Relaxed structures from a DFT study of InCl3 adsorbed on bare C54-TiSi2(001)

They can include metastable forms and reference structures, such as a clean host or a free molecule. Learned potentials proposed many of the starting structures, and made any amorphous part.

A slab (64 Si and 32 Ti atoms), relaxed in vdW-DF2 with the first 48 atoms held:
96
Lattice="12.8861 0 0 -1.8106 12.8293 0 0 0 27.729" pbc="T T F"
Si 5.096 0.261 5.135
Ti 2.303 0.802 5.135
Si 12.396 1.342 5.135
Si 9.702 1.865 5.135
Ti 6.909 2.405 5.135
Si 4.116 2.946 5.135
Si 1.421 3.468 5.135
Ti 11.515 4.009 5.135
Si 8.722 4.55 5.135
Si 6.028 5.072 5.135
Ti 3.235 5.613 5.135
Si 0.442 6.154 5.135
Si 10.634 6.676 5.135
Ti 7.841 7.217 5.135
Si 5.048 7.757 5.135
Si 2.354 8.28 5.135
Ti -0.44 8.82 5.135
Si 9.654 9.361 5.135
Si 6.959 9.883 5.135
Ti 4.166 10.424 5.135
Si 1.373 10.964 5.135
Si -1.321 11.486 5.135
Ti 8.773 12.027 5.135
Si 5.979 12.568 5.135
Ti 0 0 7.319
Si 10.093 0.541 7.319
Si 7.399 1.063 7.319
Ti 4.606 1.604 7.319
Si 1.813 2.144 7.319
Si 12.005 2.666 7.319
Ti 9.212 3.207 7.319
Si 6.419 3.749 7.319
Si 3.725 4.27 7.319
Ti 0.931 4.811 7.319
Si 11.025 5.352 7.319
Si 8.331 5.873 7.319
Ti 5.538 6.415 7.319
Si 2.745 6.956 7.319
Si 0.05 7.478 7.319
Ti 10.144 8.019 7.319
Si 7.35 8.559 7.319
Si 4.656 9.081 7.319
Ti 1.864 9.622 7.319
Si -0.929 10.163 7.319
Si 9.262 10.685 7.319
Ti 6.469 11.226 7.319
Si 3.677 11.766 7.319
Si 0.982 12.288 7.319
Si 5.563 2.621 9.398
Si -0.034 3.72 9.443
Ti 6.408 0.002 9.529
Si 3.635 0.58 9.482
Si 0.913 1.056 9.545
Ti 11.044 1.581 9.496
Si 8.231 2.243 9.496
Si 10.23 4.215 9.547
Si 4.688 5.246 9.467
Si 1.872 5.881 9.454
Si 0.931 8.604 9.478
Si 11.084 9.031 9.492
Si 5.518 10.237 9.547
Si 2.837 10.624 9.484
Si 10.2 11.768 9.503
Si 7.272 12.347 9.479
Ti 2.794 3.228 9.581
Ti 7.355 4.873 9.551
Ti -0.846 6.368 9.591
Si 9.169 6.995 9.586
Si 6.568 7.49 9.557
Ti 3.742 7.923 9.64
Ti 8.309 9.64 9.632
Ti 0.013 11.238 9.559
Si 8.725 12.209 11.403
Ti 2.119 11.941 11.55
Ti 8.42 0.92 11.594
Ti 0.16 2.372 11.595
Ti 5.394 3.736 11.582
Si 1.088 4.681 11.565
Si 3.51 5.653 11.593
Ti 1.402 7.258 11.596
Ti 10.702 10.43 11.629
Si 3.31 1.667 11.656
Si 10.409 2.885 11.706
Ti 9.884 5.564 11.662
Si 5.983 6.338 11.691
Si 11.63 7.982 11.69
Ti 6.005 8.951 11.669
Si 3.179 9.509 11.666
Si 0.617 9.726 11.66
Si 8.097 3.583 11.753
Si -0.612 12.82 11.772
Si 9.055 8.04 11.879
Si 4.875 11.466 11.914
Si 5.782 0.819 12.148
Si 8.187 10.086 12.533
Si -0.631 5.943 12.719
